Relaxed crystal structures

Nb2S2IBr (Imm2), relaxed in r2SCAN+rVV10:
{"group": "Imm2", "cell": {"a": 7.543, "b": 7.366, "c": 10.305}, "sites": [["Nb", "4c", 0.2144, 0, 0], ["Nb", "4d", 0, 0.1852, 0.1908], ["S", "4c", 0.264, 0, 0.2285], ["S", "4d", 0, 0.2341, 0.9589], ["I", "4c", 0.2529, 0, 0.7104], ["Br", "4d", 0, 0.2587, 0.465]]}

RbNbS3 (P63mc), relaxed in r2SCAN+rVV10:
{"group": "P6_3mc", "cell": {"a": 7.055, "c": 6.014}, "sites": [["Rb", "2b", "1/3", "2/3", 0.25], ["Nb", "2a", 0, 0, 0.0572], ["S", "6c", 0.8379, 0.1621, 0.2519]]}

CsNbS3 (Cmc21), relaxed in r2SCAN+rVV10:
{"group": "Cmc2_1", "cell": {"a": 7.297, "b": 12.752, "c": 6.072}, "sites": [["Cs", "4a", 0, 0.3306, 0.25], ["Nb", "4a", 0, 0.9675, 0.0497], ["S", "4a", 0, 0.8208, 0.2454], ["S", "8b", 0.2271, 0.0635, 0.2508]]}

CsNbSe2S (Cmc21), relaxed in r2SCAN+rVV10:
{"group": "Cmc2_1", "cell": {"a": 7.411, "b": 12.944, "c": 6.16}, "sites": [["Cs", "4a", 0, 0.3296, 0.25], ["Nb", "4a", 0, 0.9718, 0.0409], ["S", "4a", 0, 0.8346, 0.2584], ["Se", "8b", 0.2392, 0.074, 0.2455]]}

KNbS3 (Cmc21), relaxed in r2SCAN:
{"group": "Cmc2_1", "cell": {"a": 7.017, "b": 12.488, "c": 6.377}, "sites": [["K", "4a", 0, 0.3057, 0.25], ["Nb", "4a", 0, 0.9505, 0.1756], ["S", "4a", 0, 0.7763, 0.2462], ["S", "8b", 0.2363, 0.029, 0.3939]]}

RbNbSe2S (Cmc21), relaxed in r2SCAN+rVV10:
{"group": "Cmc2_1", "cell": {"a": 7.247, "b": 12.476, "c": 6.075}, "sites": [["Rb", "4a", 0, 0.3364, 0.25], ["Nb", "4a", 0, 0.9671, 0.0214], ["S", "4a", 0, 0.8367, 0.2747], ["Se", "8b", 0.2441, 0.083, 0.2444]]}

RbNbSeS2 (Cc), relaxed in r2SCAN+rVV10:
{"group": "Cc", "cell": {"a": 7.118, "b": 12.469, "c": 6.093, "beta": 91.56}, "sites": [["Rb", "4a", 0, 0.3283, 0.25], ["Nb", "4a", 0.99, 0.9685, 0.0383], ["S", "4a", 0.9938, 0.8236, 0.2508], ["S", "4a", 0.7661, 0.0722, 0.2375], ["Se", "4a", 0.2475, 0.0706, 0.2473]]}

RbNbSeS2 (Cmc21), relaxed in r2SCAN:
{"group": "Cmc2_1", "cell": {"a": 7.25, "b": 12.582, "c": 6.088}, "sites": [["Rb", "4a", 0, 0.3429, 0.25], ["Nb", "4a", 0, 0.0299, 0.04], ["Se", "4a", 0, 0.8385, 0.2319], ["S", "8b", 0.235, 0.082, 0.2625]]}

RbNbS3 (Cmc21), relaxed in r2SCAN:
{"group": "Cmc2_1", "cell": {"a": 7.168, "b": 12.443, "c": 6.034}, "sites": [["Rb", "4a", 0, 0.343, 0.25], ["Nb", "4a", 0, 0.0302, 0.0354], ["S", "4a", 0, 0.8515, 0.2256], ["S", "8b", 0.2384, 0.088, 0.2521]]}

RbNbS3 (Cmc21), relaxed in r2SCAN+rVV10:
{"group": "Cmc2_1", "cell": {"a": 7.065, "b": 12.179, "c": 5.988}, "sites": [["Rb", "4a", 0, 0.3433, 0.25], ["Nb", "4a", 0, 0.0307, 0.0325], ["S", "4a", 0, 0.8472, 0.2242], ["S", "8b", 0.2416, 0.0889, 0.2534]]}
